Relaxed structures from a DFT study of interstitial H near the interface of h-BN on monolayer MoS2

They can include metastable forms and reference structures, such as a clean host or a free molecule. Learned potentials proposed many of the starting structures, and made any amorphous part.

A periodic cell (B126HMo26N126S52, net moment 1 μB), relaxed in r2SCAN+rVV10:
331
Lattice="11.4384 0 0 0 19.8119 0 0 0 16.3476" pbc="T T T"
S 4.419 0.24 1.522
S 1.338 1.002 1.522
S 9.695 1.767 1.522
S 6.619 2.529 1.522
S 3.541 3.29 1.522
S 0.458 4.054 1.522
S 8.817 4.816 1.522
S 5.74 5.577 1.522
S 2.661 6.34 1.522
S 11.018 7.101 1.522
S 7.938 7.861 1.521
S 4.859 8.624 1.522
S 1.78 9.386 1.522
S 10.139 10.146 1.522
S 7.058 10.908 1.521
S 3.977 11.673 1.522
S 0.9 12.434 1.522
S 9.261 13.197 1.521
S 6.178 13.96 1.521
S 3.097 14.723 1.521
S 0.022 15.483 1.521
S 8.38 16.247 1.522
S 5.298 17.008 1.522
S 2.219 17.766 1.522
S 10.578 18.53 1.522
S 7.498 19.293 1.522
Mo 11.017 0.496 3.078
Mo 7.937 1.259 3.077
Mo 4.859 2.02 3.078
Mo 1.779 2.782 3.078
Mo 10.136 3.546 3.078
Mo 7.059 4.307 3.078
Mo 3.981 5.069 3.078
Mo 0.9 5.832 3.078
Mo 9.258 6.593 3.078
Mo 6.179 7.354 3.078
Mo 3.1 8.117 3.078
Mo 0.02 8.878 3.077
Mo 8.378 9.639 3.077
Mo 5.298 10.402 3.077
Mo 2.219 11.165 3.077
Mo 10.579 11.926 3.077
Mo 7.499 12.688 3.077
Mo 4.417 13.452 3.077
Mo 1.34 14.213 3.077
Mo 9.701 14.975 3.077
Mo 6.619 15.738 3.077
Mo 3.538 16.499 3.077
Mo 0.46 17.26 3.077
Mo 8.819 18.023 3.077
Mo 5.739 18.784 3.077
Mo 2.659 19.544 3.078
S 4.419 0.24 4.633
S 1.338 1.002 4.633
S 9.695 1.767 4.633
S 6.619 2.529 4.633
S 3.541 3.29 4.633
S 0.458 4.054 4.633
S 8.817 4.816 4.634
S 5.74 5.577 4.634
S 2.661 6.34 4.633
S 11.018 7.101 4.633
S 7.938 7.861 4.634
S 4.859 8.624 4.633
S 1.78 9.387 4.633
S 10.139 10.146 4.633
S 7.058 10.909 4.633
S 3.977 11.673 4.633
S 0.9 12.435 4.632
S 9.261 13.196 4.632
S 6.178 13.96 4.632
S 3.097 14.722 4.632
S 0.022 15.483 4.632
S 8.38 16.247 4.632
S 5.298 17.007 4.632
S 2.219 17.767 4.633
S 10.578 18.53 4.632
S 7.498 19.293 4.632
N 6.391 0.468 7.949
N 7.209 4.712 7.94
B 7.481 6.128 7.936
N 8.844 6.599 7.94
N 6.392 7.072 7.937
B 1.762 9.43 7.947
N 0.672 10.374 7.947
B 0.945 11.789 7.942
N 2.307 12.26 7.935
B 2.58 13.675 7.921
B 0.127 14.147 7.928
N 3.942 14.146 7.95
N 1.489 14.618 7.891
N 10.475 15.09 7.944
B 4.214 15.561 7.932
B 1.762 16.034 7.884
N 3.125 16.505 7.891
B 10.748 16.505 7.917
N 0.672 16.978 7.888
B 5.847 17.448 7.943
N 9.659 17.449 7.933
B 3.396 17.922 7.917
N 7.209 17.92 7.944
B 0.945 18.394 7.925
N 4.758 18.393 7.932
N 2.307 18.866 7.94
B 9.933 18.865 7.941
B 7.481 19.336 7.941
N 8.844 19.808 7.947
B 2.579 0.469 7.995
B 0.129 0.94 8.005
N 3.94 0.94 7.998
N 1.49 1.411 8.038
B 9.117 1.411 7.97
B 6.664 1.883 7.96
N 10.478 1.882 8.011
B 4.212 2.355 8.013
N 8.026 2.354 7.959
N 5.574 2.826 7.982
N 3.123 3.298 8.05
B 10.75 3.297 8.021
B 8.299 3.769 7.959
B 5.846 4.241 7.966
N 9.661 4.24 7.984
B 3.395 4.712 8.02
B 0.945 5.183 8.025
N 4.756 5.184 7.98
N 2.306 5.655 8.019
B 9.933 5.655 7.971
N 11.294 6.127 7.991
B 5.029 6.599 7.957
B 2.579 7.07 7.978
B 0.128 7.542 7.966
N 3.94 7.543 7.96
N 1.489 8.014 7.96
B 9.115 8.015 7.955
B 6.665 8.487 7.963
N 10.477 8.487 7.957
B 4.214 8.958 7.962
N 8.026 8.96 7.975
N 5.576 9.431 7.981
N 3.124 9.902 7.952
B 10.748 9.902 7.967
B 8.298 10.375 8.012
B 5.848 10.846 8.014
N 9.66 10.846 8.004
B 3.397 11.317 7.961
N 7.209 11.318 8.047
N 4.759 11.789 8.005
B 9.931 12.261 8.003
N 11.293 12.732 7.958
B 5.031 13.203 8.002
N 8.842 13.204 8.039
N 6.392 13.675 8.042
B 9.114 14.618 7.998
B 6.664 15.089 8.006
N 8.025 15.562 8
N 5.575 16.033 7.963
B 8.298 16.976 7.957
N 11.295 19.337 7.957
B 5.03 19.809 7.957
B 1.762 2.826 8.055
N 0.673 3.769 8.055
B 7.481 12.732 8.05
B 1.488 14.613 11.125
N 1.762 16.034 11.06
B 3.13 16.508 11.125
B 0.668 16.982 11.125
N 2.579 0.466 11.233
N 0.127 0.939 11.245
B 3.94 0.939 11.245
B 1.489 1.411 11.245
B 0.672 10.373 11.249
N 3.395 11.318 11.244
N 0.945 11.789 11.232
B 4.757 11.789 11.245
B 2.306 12.26 11.22
N 9.932 12.261 11.245
B 11.293 12.732 11.221
N 5.029 13.205 11.234
B 8.843 13.204 11.246
N 2.578 13.676 11.177
B 6.392 13.676 11.245
N 0.128 14.148 11.177
B 3.941 14.148 11.194
N 9.116 14.62 11.235
N 6.664 15.092 11.244
B 10.477 15.091 11.195
N 4.213 15.563 11.178
B 8.026 15.563 11.243
B 5.576 16.035 11.222
N 10.75 16.507 11.178
N 8.299 16.978 11.244
N 5.847 17.45 11.235
B 9.659 17.451 11.222
N 3.396 17.92 11.177
B 7.209 17.922 11.248
N 0.944 18.392 11.177
B 4.759 18.393 11.222
B 2.307 18.865 11.194
N 9.932 18.865 11.234
B 11.293 19.337 11.221
N 5.03 19.807 11.246
B 6.391 0.468 11.255
N 9.115 1.411 11.256
N 6.664 1.883 11.257
B 10.476 1.883 11.254
N 4.213 2.354 11.254
B 8.025 2.355 11.257
N 1.762 2.826 11.253
B 5.574 2.826 11.256
B 3.123 3.298 11.254
N 10.748 3.298 11.256
B 0.672 3.769 11.255
N 8.297 3.77 11.256
N 5.847 4.241 11.255
B 9.659 4.241 11.256
N 3.396 4.713 11.254
B 7.208 4.713 11.256
N 0.944 5.185 11.255
B 4.757 5.185 11.255
B 2.306 5.657 11.255
N 9.932 5.657 11.255
N 7.481 6.128 11.255
B 11.294 6.128 11.255
N 5.03 6.6 11.255
B 8.842 6.6 11.255
N 2.579 7.072 11.255
B 6.391 7.072 11.255
N 0.128 7.544 11.255
B 3.94 7.544 11.255
B 1.489 8.015 11.255
N 9.115 8.015 11.255
N 6.664 8.487 11.256
B 10.477 8.487 11.255
N 4.212 8.959 11.256
B 8.025 8.959 11.256
N 1.762 9.431 11.254
B 5.574 9.431 11.255
B 3.123 9.902 11.253
N 10.749 9.902 11.254
N 8.298 10.374 11.256
N 5.846 10.846 11.254
B 9.66 10.845 11.253
B 7.209 11.318 11.255
N 7.481 12.733 11.253
N 7.481 19.336 11.254
B 8.842 19.808 11.251
H 1.759 16.035 13.118
B 1.761 2.826 14.445
N 0.672 3.769 14.448
B 7.481 12.733 14.443
B 5.03 0 14.55
B 2.578 0.468 14.504
B 0.127 0.943 14.503
N 3.939 0.941 14.501
N 1.489 1.412 14.461
B 9.115 1.414 14.533
B 6.663 1.885 14.543
N 10.476 1.886 14.492
B 4.211 2.355 14.487
N 8.025 2.357 14.544
N 5.572 2.827 14.521
N 3.122 3.298 14.451
B 10.749 3.299 14.482
B 8.298 3.771 14.546
B 5.845 4.242 14.539
N 9.66 4.242 14.521
B 3.394 4.712 14.484
B 0.944 5.183 14.479
N 4.755 5.184 14.526
N 2.305 5.655 14.486
B 9.932 5.656 14.535
N 11.293 6.127 14.515
B 5.028 6.599 14.549
B 2.578 7.069 14.528
B 0.126 7.542 14.54
N 3.939 7.542 14.545
N 1.488 8.012 14.546
B 6.663 8.487 14.541
N 10.475 8.486 14.548
B 4.213 8.957 14.542
N 8.025 8.959 14.529
N 5.574 9.431 14.521
B 10.747 9.901 14.538
B 8.296 10.374 14.488
B 5.847 10.846 14.484
N 9.657 10.844 14.498
B 3.397 11.313 14.546
N 7.208 11.317 14.451
N 4.758 11.788 14.493
B 9.929 12.258 14.503
B 5.029 13.204 14.493
N 8.842 13.204 14.457
N 6.391 13.676 14.45
B 9.117 14.619 14.497
B 6.667 15.09 14.495
N 8.028 15.562 14.495
B 1.762 16.034 14.486
B 8.296 16.978 14.549
N 8.842 0 14.558
N 6.392 0.471 14.554
N 7.207 4.713 14.566
B 7.48 6.128 14.571
N 8.842 6.6 14.567
N 6.39 7.072 14.57
B 9.114 8.015 14.55
B 1.761 9.428 14.559
N 3.124 9.899 14.552
N 0.671 10.37 14.56
B 0.943 11.785 14.576
N 2.307 12.253 14.588
N 11.289 12.726 14.564
B 2.578 13.668 14.612
B 0.126 14.14 14.605
N 3.94 14.147 14.555
N 10.478 15.091 14.56
B 4.22 15.564 14.599
N 5.581 16.033 14.555
B 10.744 16.511 14.615
B 5.849 17.45 14.572
N 9.654 17.453 14.589
B 3.402 17.924 14.616
N 7.209 17.923 14.559
B 0.939 18.399 14.609
N 4.762 18.398 14.589
N 2.306 18.865 14.566
B 9.93 18.868 14.576
B 7.481 19.339 14.563
N 11.291 19.344 14.566
N 1.485 14.597 14.673
N 3.144 16.512 14.672
N 0.656 16.992 14.677

A periodic cell (B126HMo26N126S52, net moment 1 μB), relaxed in r2SCAN+rVV10:
331
Lattice="11.4384 0 0 0 19.8119 0 0 0 16.3476" pbc="T T T"
S 2.446 0.332 1.527
S 10.802 1.091 1.529
S 7.723 1.849 1.53
S 4.643 2.612 1.532
S 1.563 3.374 1.532
S 9.924 4.133 1.533
S 6.843 4.895 1.534
S 3.762 5.657 1.533
S 0.685 6.417 1.532
S 9.046 7.179 1.532
S 5.964 7.94 1.532
S 2.884 8.698 1.529
S 11.243 9.458 1.526
S 8.163 10.223 1.528
S 5.086 10.983 1.525
S 2.005 11.739 1.518
S 10.357 12.505 1.517
S 7.282 13.273 1.522
S 4.212 14.036 1.516
S 1.124 14.802 1.494
S 9.475 15.569 1.515
S 6.405 16.33 1.52
S 3.332 17.096 1.517
S 0.242 17.861 1.518
S 8.6 18.619 1.523
S 5.526 19.379 1.526
Mo 9.043 0.579 3.08
Mo 5.964 1.341 3.083
Mo 2.884 2.104 3.084
Mo 11.244 2.865 3.085
Mo 8.164 3.625 3.086
Mo 5.083 4.388 3.087
Mo 2.004 5.151 3.086
Mo 10.365 5.911 3.086
Mo 7.285 6.673 3.086
Mo 4.204 7.435 3.085
Mo 1.125 8.196 3.083
Mo 9.485 8.958 3.082
Mo 6.405 9.719 3.081
Mo 3.325 10.479 3.076
Mo 0.244 11.241 3.071
Mo 8.602 12.005 3.073
Mo 5.524 12.766 3.072
Mo 2.445 13.528 3.058
Mo 10.8 14.293 3.057
Mo 7.721 15.056 3.07
Mo 4.646 15.818 3.068
Mo 1.566 16.582 3.058
Mo 9.921 17.345 3.07
Mo 6.844 18.106 3.076
Mo 3.766 18.869 3.075
Mo 0.686 19.632 3.076
S 2.445 0.323 4.631
S 10.804 1.083 4.633
S 7.724 1.843 4.637
S 4.642 2.608 4.638
S 1.564 3.371 4.638
S 9.925 4.132 4.639
S 6.844 4.895 4.64
S 3.762 5.659 4.64
S 0.685 6.421 4.639
S 9.047 7.184 4.638
S 5.964 7.946 4.638
S 2.883 8.707 4.635
S 11.244 9.47 4.632
S 8.165 10.232 4.632
S 5.083 10.991 4.629
S 2.004 11.755 4.62
S 10.363 12.519 4.619
S 7.282 13.277 4.624
S 4.2 14.037 4.617
S 1.123 14.801 4.605
S 9.484 15.562 4.617
S 6.403 16.324 4.624
S 3.322 17.086 4.619
S 0.247 17.847 4.619
S 8.604 18.609 4.628
S 5.524 19.371 4.631
N 1.156 1.625 7.949
B 2.246 7.285 7.947
B 11.232 7.757 7.949
N 1.156 8.229 7.93
B 1.428 9.644 7.937
N 2.79 10.117 7.947
B 10.415 10.115 7.949
B 5.513 11.058 7.949
N 6.875 11.531 7.944
B 7.147 12.946 7.943
B 6.329 15.305 7.945
N 7.692 15.776 7.944
B 7.964 17.192 7.934
B 5.512 17.664 7.938
N 6.875 18.135 7.924
B 9.598 19.079 7.948
B 7.147 19.552 7.939
B 4.696 0.211 7.952
N 8.509 0.211 7.95
B 2.245 0.682 7.952
N 6.058 0.683 7.962
N 3.607 1.154 7.961
B 11.232 1.155 7.953
B 8.781 1.627 7.981
B 6.331 2.099 8.004
N 10.143 2.098 7.977
B 3.881 2.57 7.984
N 7.692 2.57 8.026
B 1.428 3.041 7.956
N 5.242 3.041 8.027
N 2.791 3.512 7.977
B 10.415 3.514 7.99
N 0.338 3.984 7.969
B 7.964 3.985 8.049
B 5.514 4.456 8.048
N 9.325 4.456 8.036
B 3.064 4.927 7.986
B 0.611 5.399 7.963
N 4.425 5.398 8.03
N 1.973 5.87 7.96
B 9.597 5.871 8.016
N 10.959 6.342 7.975
B 4.697 6.813 8.011
N 8.508 6.814 8.037
N 6.058 7.285 8.036
N 3.608 7.756 7.968
B 8.78 8.227 7.989
B 6.33 8.699 7.99
N 10.142 8.7 7.958
B 3.88 9.171 7.954
N 7.691 9.171 7.981
N 5.241 9.643 7.964
N 0.339 10.589 7.954
B 7.964 10.586 7.951
N 9.326 11.059 7.955
B 3.062 11.531 7.968
B 0.611 12.003 7.984
N 4.423 12.004 7.966
N 1.973 12.476 8.006
B 9.599 12.474 7.967
N 10.961 12.947 8.005
B 4.695 13.418 7.971
N 8.51 13.418 7.961
B 2.245 13.89 8.02
N 6.057 13.89 7.954
N 3.606 14.362 8.013
B 11.232 14.361 8.018
B 8.781 14.832 7.964
N 10.143 15.304 8.006
B 3.878 15.777 7.992
B 1.427 16.249 8.024
N 5.239 16.248 7.959
N 2.788 16.72 8.014
B 10.415 16.719 7.988
N 0.338 17.191 8.014
N 9.326 17.662 7.955
B 3.061 18.135 7.974
B 0.61 18.607 7.976
N 4.423 18.607 7.951
N 1.972 19.078 7.972
N 10.96 19.55 7.959
N 6.875 4.927 8.078
B 7.147 6.342 8.053
N 1.155 14.833 8.051
B 1.155 14.832 11.12
B 2.788 10.111 11.249
B 0.337 10.581 11.242
B 9.324 11.055 11.25
N 3.061 11.53 11.241
N 0.61 12.001 11.226
B 4.424 12 11.243
B 1.972 12.467 11.209
N 9.598 12.473 11.242
B 10.957 12.939 11.209
N 4.695 13.417 11.242
B 8.507 13.416 11.242
N 2.243 13.889 11.19
B 6.059 13.889 11.248
B 3.612 14.361 11.209
N 11.233 14.361 11.19
N 8.781 14.832 11.241
B 10.138 15.307 11.208
N 3.879 15.775 11.226
B 7.691 15.777 11.246
N 1.427 16.245 11.189
B 5.243 16.249 11.242
B 2.794 16.722 11.208
N 10.414 16.719 11.225
B 0.334 17.195 11.207
B 9.323 17.665 11.24
N 3.061 18.133 11.24
N 0.609 18.605 11.24
B 4.424 18.608 11.248
B 1.972 19.079 11.241
B 10.957 19.551 11.248
N 4.694 0.208 11.257
B 8.507 0.211 11.254
N 2.243 0.679 11.255
B 6.056 0.682 11.256
B 3.605 1.153 11.255
N 11.23 1.151 11.257
B 1.153 1.625 11.255
N 8.779 1.623 11.257
N 6.328 2.095 11.257
B 10.141 2.096 11.256
N 3.877 2.566 11.258
B 7.69 2.568 11.256
N 1.426 3.038 11.259
B 5.238 3.039 11.256
B 2.787 3.51 11.257
N 10.413 3.51 11.258
B 0.336 3.982 11.257
N 7.962 3.982 11.257
N 5.511 4.453 11.257
B 9.323 4.453 11.256
N 3.059 4.925 11.258
B 6.872 4.925 11.256
N 0.609 5.396 11.258
B 4.421 5.396 11.257
B 1.97 5.867 11.257
N 9.596 5.869 11.258
N 7.145 6.341 11.258
B 10.957 6.339 11.257
N 4.694 6.812 11.259
B 8.507 6.811 11.257
N 2.243 7.284 11.258
B 6.056 7.283 11.258
B 3.605 7.754 11.257
N 11.23 7.755 11.258
B 1.153 8.225 11.255
N 8.779 8.228 11.259
N 6.328 8.7 11.26
B 10.141 8.697 11.255
N 3.877 9.171 11.258
B 7.69 9.169 11.258
N 1.426 9.642 11.253
B 5.239 9.641 11.257
N 10.414 10.114 11.254
N 7.963 10.587 11.26
N 5.512 11.059 11.258
B 6.874 11.528 11.256
N 7.147 12.945 11.257
N 6.33 15.304 11.253
N 7.963 17.191 11.252
N 5.512 17.662 11.253
B 6.874 18.136 11.253
N 9.597 19.077 11.252
N 7.146 19.549 11.257
H 1.145 14.822 13.172
N 1.148 14.827 14.211
N 6.872 4.922 14.435
N 6.055 0.678 14.546
B 8.777 1.624 14.529
B 6.328 2.096 14.505
N 10.138 2.095 14.537
B 3.877 2.569 14.531
N 7.689 2.565 14.484
N 5.239 3.036 14.485
N 2.787 3.509 14.539
B 10.41 3.511 14.524
N 0.334 3.981 14.547
B 7.961 3.981 14.463
B 5.511 4.451 14.465
N 9.322 4.453 14.478
B 3.06 4.923 14.529
N 4.421 5.393 14.484
B 9.594 5.866 14.497
B 7.144 6.335 14.46
N 10.955 6.339 14.538
B 4.694 6.805 14.503
N 8.504 6.809 14.477
N 6.054 7.278 14.479
N 3.604 7.75 14.546
B 8.776 8.22 14.524
B 6.326 8.689 14.526
N 7.686 9.164 14.535
B 0.604 11.988 14.529
N 1.97 12.467 14.517
N 10.95 12.939 14.516
B 2.286 13.842 14.465
B 11.165 14.334 14.467
N 3.602 14.353 14.508
N 10.132 15.296 14.513
B 3.877 15.774 14.519
B 1.432 16.307 14.459
N 2.782 16.719 14.505
B 10.402 16.72 14.522
N 0.332 17.19 14.506
B 4.694 0.212 14.563
N 8.505 0.205 14.557
B 2.242 0.686 14.571
N 3.603 1.151 14.556
B 11.227 1.157 14.566
N 1.151 1.623 14.571
B 1.425 3.041 14.561
B 0.607 5.396 14.552
N 1.969 5.866 14.554
B 2.242 7.279 14.566
B 11.227 7.751 14.563
N 1.151 8.225 14.582
N 10.138 8.697 14.554
B 3.877 9.16 14.564
B 1.425 9.635 14.578
N 5.237 9.635 14.555
N 2.787 10.108 14.576
B 10.408 10.106 14.567
N 0.334 10.586 14.56
B 7.956 10.575 14.57
B 5.51 11.045 14.576
N 9.319 11.052 14.569
B 3.066 11.511 14.563
N 6.869 11.523 14.581
N 4.419 11.995 14.565
B 9.579 12.459 14.562
B 7.138 12.934 14.584
B 4.7 13.402 14.559
N 8.501 13.41 14.567
N 6.051 13.882 14.573
B 8.759 14.823 14.561
B 6.32 15.297 14.573
N 7.681 15.769 14.573
N 5.228 16.242 14.553
B 7.955 17.186 14.575
B 5.506 17.662 14.573
N 9.322 17.655 14.554
B 3.06 18.147 14.553
N 6.868 18.128 14.583
B 0.605 18.619 14.553
N 4.418 18.604 14.568
N 1.967 19.077 14.557
B 9.592 19.078 14.563
B 7.142 19.549 14.567
N 10.954 19.548 14.563

A periodic cell (B126HMo26N126S52, charge -1), relaxed in r2SCAN+rVV10:
331
Lattice="11.4384 0 0 0 19.8119 0 0 0 16.3476" pbc="T T T"
S 3.073 0.17 1.522
S 11.429 0.928 1.524
S 8.35 1.687 1.525
S 5.269 2.45 1.527
S 2.191 3.211 1.528
S 10.551 3.97 1.529
S 7.47 4.732 1.529
S 4.389 5.494 1.529
S 1.313 6.253 1.528
S 9.672 7.015 1.528
S 6.59 7.777 1.527
S 3.511 8.534 1.525
S 0.432 9.295 1.522
S 8.79 10.059 1.523
S 5.713 10.819 1.521
S 2.632 11.575 1.513
S 10.985 12.342 1.512
S 7.91 13.109 1.517
S 4.841 13.872 1.511
S 1.754 14.638 1.485
S 10.103 15.406 1.509
S 7.034 16.167 1.515
S 3.961 16.934 1.511
S 0.869 17.699 1.511
S 9.228 18.456 1.517
S 6.154 19.218 1.521
Mo 3.074 13.365 3.049
Mo 11.429 14.131 3.046
Mo 2.194 16.42 3.048
Mo 9.671 0.416 3.072
Mo 6.592 1.179 3.075
Mo 3.512 1.942 3.076
Mo 0.433 2.701 3.077
Mo 8.791 3.462 3.079
Mo 5.71 4.226 3.079
Mo 2.632 4.987 3.079
Mo 10.993 5.748 3.079
Mo 7.912 6.51 3.079
Mo 4.831 7.271 3.078
Mo 1.753 8.032 3.075
Mo 10.113 8.794 3.074
Mo 7.032 9.555 3.074
Mo 3.953 10.315 3.069
Mo 0.872 11.078 3.063
Mo 9.23 11.842 3.065
Mo 6.153 12.602 3.065
Mo 8.351 14.893 3.061
Mo 5.275 15.656 3.06
Mo 10.549 17.183 3.06
Mo 7.473 17.944 3.067
Mo 4.394 18.708 3.067
Mo 1.313 19.469 3.068
S 3.072 0.16 4.62
S 11.431 0.919 4.623
S 8.351 1.68 4.626
S 5.269 2.445 4.627
S 2.191 3.207 4.628
S 10.552 3.968 4.629
S 7.47 4.732 4.63
S 4.389 5.495 4.63
S 1.313 6.257 4.629
S 9.673 7.02 4.628
S 6.591 7.782 4.628
S 3.51 8.543 4.625
S 0.433 9.307 4.621
S 8.792 10.069 4.621
S 5.71 10.827 4.619
S 2.631 11.593 4.609
S 10.991 12.357 4.606
S 7.91 13.114 4.613
S 4.828 13.874 4.606
S 1.751 14.639 4.592
S 10.113 15.399 4.604
S 7.032 16.161 4.612
S 3.95 16.923 4.606
S 0.874 17.683 4.607
S 9.232 18.445 4.617
S 6.151 19.209 4.62
B 5.45 0.023 7.944
N 9.263 0.023 7.944
B 2.999 0.494 7.94
B 0.547 0.967 7.945
N 1.909 1.437 7.942
B 2.182 2.853 7.945
B 2.999 7.097 7.936
N 1.909 8.041 7.928
B 4.633 8.983 7.943
B 2.182 9.456 7.931
N 3.544 9.929 7.943
B 11.169 9.927 7.942
N 1.093 10.4 7.95
B 8.718 10.398 7.941
B 6.267 10.87 7.943
N 10.08 10.871 7.945
N 7.629 11.343 7.938
B 10.353 12.286 7.949
B 7.901 12.758 7.933
N 9.264 13.23 7.946
B 9.535 14.644 7.946
B 7.083 15.117 7.943
N 8.446 15.588 7.934
B 8.718 17.004 7.921
B 6.266 17.476 7.939
N 10.081 17.474 7.94
N 7.628 17.947 7.921
B 10.352 18.891 7.935
N 0.275 19.362 7.95
B 7.901 19.364 7.931
N 6.812 0.495 7.956
N 4.361 0.966 7.95
B 9.535 1.439 7.976
B 7.085 1.91 7.993
N 10.897 1.91 7.978
B 4.635 2.381 7.965
N 8.446 2.382 8.023
N 5.996 2.853 8.012
N 3.545 3.324 7.961
B 11.168 3.326 7.991
N 1.092 3.796 7.97
B 8.718 3.797 8.047
B 6.268 4.268 8.031
N 10.079 4.268 8.043
B 3.817 4.739 7.966
B 1.364 5.211 7.96
N 5.179 5.21 8.011
N 2.727 5.682 7.951
B 10.351 5.683 8.021
N 0.274 6.154 7.984
B 7.901 6.153 8.047
B 5.451 6.625 7.993
N 9.262 6.626 8.042
N 6.812 7.096 8.025
B 0.547 7.569 7.95
N 4.362 7.568 7.955
B 9.534 8.039 7.988
B 7.084 8.511 7.98
N 10.896 8.512 7.962
N 8.445 8.983 7.977
N 5.995 9.455 7.957
B 3.816 11.343 7.965
B 1.366 11.815 7.976
N 5.177 11.816 7.97
N 2.727 12.287 8.005
N 0.276 12.758 7.992
B 5.449 13.23 7.975
B 2.999 13.701 8.02
N 6.811 13.702 7.956
B 0.548 14.173 8.002
N 4.36 14.174 8.022
N 1.91 14.645 8.046
N 10.898 15.116 7.988
B 4.632 15.589 7.998
B 2.182 16.06 8.018
N 5.993 16.06 7.967
N 3.543 16.531 8.02
B 11.169 16.531 7.97
N 1.092 17.002 8.004
B 3.815 17.947 7.973
B 1.365 18.419 7.965
N 5.177 18.418 7.954
N 2.726 18.89 7.967
N 7.629 4.739 8.072
B 1.907 14.646 11.119
B 9.258 0.024 11.247
N 2.994 0.493 11.25
B 6.807 0.496 11.249
B 4.356 0.967 11.249
B 1.905 1.438 11.249
B 10.892 1.91 11.25
B 8.441 2.381 11.249
B 5.99 2.853 11.249
B 10.075 4.267 11.25
B 7.623 4.739 11.249
B 5.172 5.21 11.25
B 1.904 8.038 11.25
N 2.177 9.456 11.248
B 3.539 9.925 11.245
N 11.165 9.928 11.249
B 1.087 10.395 11.237
B 10.075 10.869 11.245
N 3.812 11.343 11.238
N 1.361 11.815 11.222
B 5.175 11.813 11.239
B 2.723 12.28 11.206
N 10.349 12.287 11.238
B 0.27 12.753 11.206
N 5.447 13.231 11.239
B 9.258 13.23 11.238
N 2.994 13.703 11.188
B 6.81 13.702 11.243
N 0.546 14.174 11.188
B 4.363 14.174 11.206
N 9.532 14.646 11.236
N 7.081 15.117 11.247
B 10.889 15.12 11.204
N 4.63 15.589 11.223
B 8.442 15.591 11.241
N 2.178 16.059 11.188
B 5.994 16.063 11.236
B 3.545 16.536 11.205
N 11.165 16.532 11.22
B 1.086 17.009 11.204
N 8.714 17.004 11.245
N 6.263 17.476 11.247
B 10.074 17.479 11.234
N 3.812 17.947 11.236
B 7.625 17.95 11.246
N 1.361 18.418 11.235
B 5.175 18.421 11.242
B 2.723 18.893 11.236
N 10.348 18.891 11.245
B 0.27 19.365 11.242
N 7.897 19.362 11.25
N 5.445 0.022 11.25
N 0.543 0.965 11.251
N 9.53 1.437 11.25
N 7.079 1.909 11.25
N 4.628 2.38 11.251
N 2.177 2.851 11.252
B 3.538 3.324 11.25
N 11.164 3.323 11.252
B 1.087 3.795 11.251
N 8.713 3.795 11.25
N 6.261 4.267 11.25
N 3.81 4.738 11.252
N 1.36 5.21 11.252
B 2.721 5.681 11.251
N 10.347 5.682 11.252
B 0.27 6.153 11.251
N 7.896 6.154 11.252
N 5.445 6.626 11.252
B 9.258 6.625 11.251
N 2.994 7.097 11.253
B 6.807 7.096 11.251
N 0.543 7.569 11.252
B 4.356 7.568 11.252
N 9.53 8.041 11.253
N 7.079 8.513 11.255
B 10.892 8.51 11.25
N 4.628 8.985 11.254
B 8.441 8.983 11.253
B 5.99 9.455 11.252
N 8.714 10.4 11.255
N 6.263 10.872 11.254
B 7.625 11.342 11.251
N 7.898 12.759 11.252
H 1.88 14.64 13.179
N 1.893 14.643 14.218
N 7.619 4.738 14.428
N 6.802 0.495 14.539
B 9.524 1.441 14.521
B 7.075 1.912 14.503
N 10.885 1.911 14.523
B 4.625 2.385 14.537
N 8.436 2.381 14.473
N 5.986 2.853 14.487
N 3.534 3.325 14.542
B 11.158 3.328 14.51
N 1.081 3.798 14.534
B 8.708 3.797 14.452
B 6.259 4.267 14.469
N 10.069 4.269 14.458
B 3.807 4.74 14.536
B 1.354 5.212 14.543
N 5.169 5.209 14.49
B 10.341 5.683 14.48
N 0.264 6.155 14.519
B 7.891 6.152 14.454
B 5.441 6.622 14.509
N 9.252 6.625 14.46
N 6.801 7.094 14.477
N 4.351 7.566 14.55
B 9.523 8.037 14.515
B 7.073 8.505 14.526
N 10.885 8.512 14.542
N 8.434 8.98 14.529
B 1.351 11.804 14.535
N 2.718 12.283 14.512
N 0.259 12.755 14.528
B 5.447 13.218 14.546
B 3.033 13.657 14.461
B 0.473 14.15 14.485
N 4.349 14.169 14.489
N 10.879 15.113 14.528
B 4.625 15.591 14.502
B 2.179 16.123 14.461
N 5.975 16.058 14.533
N 3.529 16.536 14.49
B 11.149 16.536 14.534
N 1.079 17.007 14.509
B 3.808 17.963 14.543
B 5.441 0.029 14.558
N 9.252 0.021 14.551
B 2.989 0.503 14.57
B 0.536 0.973 14.561
N 4.351 0.967 14.554
N 1.898 1.44 14.566
B 2.172 2.857 14.559
N 2.716 5.682 14.552
B 2.989 7.095 14.568
B 0.536 7.567 14.552
N 1.899 8.041 14.576
B 4.625 8.976 14.567
B 2.172 9.451 14.578
N 5.984 9.451 14.553
N 3.534 9.925 14.573
B 11.155 9.922 14.568
N 1.082 10.402 14.56
B 8.703 10.391 14.573
B 6.257 10.862 14.573
N 10.066 10.868 14.572
B 3.814 11.328 14.558
N 7.616 11.339 14.578
N 5.166 11.811 14.553
B 10.326 12.275 14.576
B 7.885 12.75 14.586
N 9.248 13.226 14.577
N 6.798 13.698 14.56
B 9.506 14.639 14.575
B 7.067 15.113 14.564
N 8.427 15.586 14.574
B 8.701 17.003 14.578
B 6.254 17.478 14.561
N 10.069 17.471 14.559
N 7.615 17.945 14.575
B 1.352 18.436 14.554
N 5.165 18.421 14.553
N 2.714 18.893 14.551
B 10.339 18.895 14.565
N 0.263 19.365 14.56
B 7.889 19.365 14.562
